Relaxed crystal structures

Ba3Ta2S8 (P2/m), relaxed in r2SCAN+rVV10:
{"group": "P2/m", "cell": {"a": 11.971, "b": 6.859, "c": 12.596, "beta": 108.96}, "sites": [["Ba", "1a", 0, 0, 0], ["Ba", "2m", 0.0948, 0, 0.365], ["Ba", "2m", 0.4554, 0, 0.3095], ["Ba", "2n", 0.2205, 0.5, 0.6563], ["Ba", "2n", 0.3171, 0.5, 0.0363], ["Ta", "1d", 0.5, 0, 0], ["Ta", "1h", 0.5, 0.5, 0.5], ["Ta", "2m", 0.2292, 0, 0.8275], ["Ta", "2n", 0.2329, 0.5, 0.3236], ["S", "2m", 0.1758, 0, 0.6315], ["S", "2m", 0.3209, 0, 0.0461], ["S", "2n", 0.0763, 0.5, 0.3951], ["S", "2n", 0.444, 0.5, 0.2991], ["S", "4o", 0.1148, 0.257, 0.8464], ["S", "4o", 0.1871, 0.2479, 0.1977], ["S", "4o", 0.3469, 0.254, 0.4845], ["S", "4o", 0.4086, 0.2421, 0.8541]]}

Ba5Ta4S15 (C2/m), relaxed in r2SCAN+rVV10:
{"group": "C2/m", "cell": {"a": 16.03, "b": 6.819, "c": 28.96, "beta": 132.59}, "sites": [["Ba", "4i", 0.6673, 0, 0.9147], ["Ba", "4i", 0.3425, 0, 0.2898], ["Ba", "4i", 0.6583, 0, 0.1081], ["Ba", "4i", 0.3363, 0, 0.4812], ["Ba", "4i", 0.676, 0, 0.3277], ["Ta", "4i", -0.0071, 0, 0.083], ["Ta", "4i", 0.0213, 0, 0.2026], ["Ta", "4i", -0.0223, 0, 0.2953], ["Ta", "4i", 0.0108, 0, 0.4181], ["S", "4i", 0.1699, 0, 0.1168], ["S", "8j", 0.9071, 0.2608, 0.0165], ["S", "4i", 0.844, 0, 0.0934], ["S", "8j", 0.089, 0.2511, 0.1814], ["S", "4i", 0.1669, 0, 0.314], ["S", "8j", 0.9196, 0.2487, 0.2195], ["S", "4i", 0.8252, 0, 0.2871], ["S", "8j", 0.0796, 0.2407, 0.3799], ["S", "4i", 0.1805, 0, 0.5183], ["S", "8j", 0.9162, 0.2579, 0.4159]]}

BaTa2S4 (P212121), relaxed in r2SCAN+rVV10:
{"group": "P2_12_12_1", "cell": {"a": 6.732, "b": 5.846, "c": 15.539}, "sites": [["Ba", "4a", 0.8732, 0.947, 0.0032], ["Ta", "4a", 0.8764, 0.5875, 0.251], ["Ta", "4a", 0.3733, 0.5815, 0.2499], ["S", "4a", 0.8739, 0.2643, 0.1507], ["S", "4a", 0.3766, 0.2423, 0.1501], ["S", "4a", 0.1264, 0.7517, 0.1498], ["S", "4a", 0.6233, 0.7473, 0.1505]]}

BaTa2S4 (Pmc21), relaxed in r2SCAN:
{"group": "Pmc2_1", "cell": {"a": 7.816, "b": 6.722, "c": 5.9}, "sites": [["Ba", "2a", 0, 0.2107, 0], ["Ta", "2b", 0.5, 0.1278, 0.3676], ["Ta", "2b", 0.5, 0.3659, 0.8791], ["S", "4c", 0.2999, 0.1185, 0.6929], ["S", "4c", 0.3041, 0.3875, 0.2171]]}

BaTa2S4 (Pbcm), no spin, relaxed in r2SCAN+rVV10:
{"group": "Pbcm", "cell": {"a": 6.674, "b": 5.87, "c": 15.652}, "sites": [["Ba", "4c", 0.2475, 0.25, 0], ["Ta", "4d", 0.1284, 0.6556, 0.25], ["Ta", "4d", 0.635, 0.6666, 0.25], ["S", "8e", 0.1158, 0.9798, 0.1504], ["S", "8e", 0.6125, 1.0058, 0.1513]]}

BaTa2S4 (P2221), relaxed in r2SCAN+rVV10:
{"group": "P222_1", "cell": {"a": 6.67, "b": 5.867, "c": 15.748}, "sites": [["Ba", "2a", 0.1266, 0, 0], ["Ba", "2b", 0.6118, 0.5, 0], ["Ta", "2c", 0, 0.4199, 0.25], ["Ta", "2d", 0.5, 0.4305, 0.25], ["Ta", "4e", 0.2467, 0.9254, 0.2486], ["S", "4e", 0.9931, 0.7444, 0.1513], ["S", "4e", 0.4968, 0.7699, 0.1516], ["S", "4e", 0.754, 0.2485, 0.152], ["S", "4e", 0.2567, 0.2662, 0.1504]]}
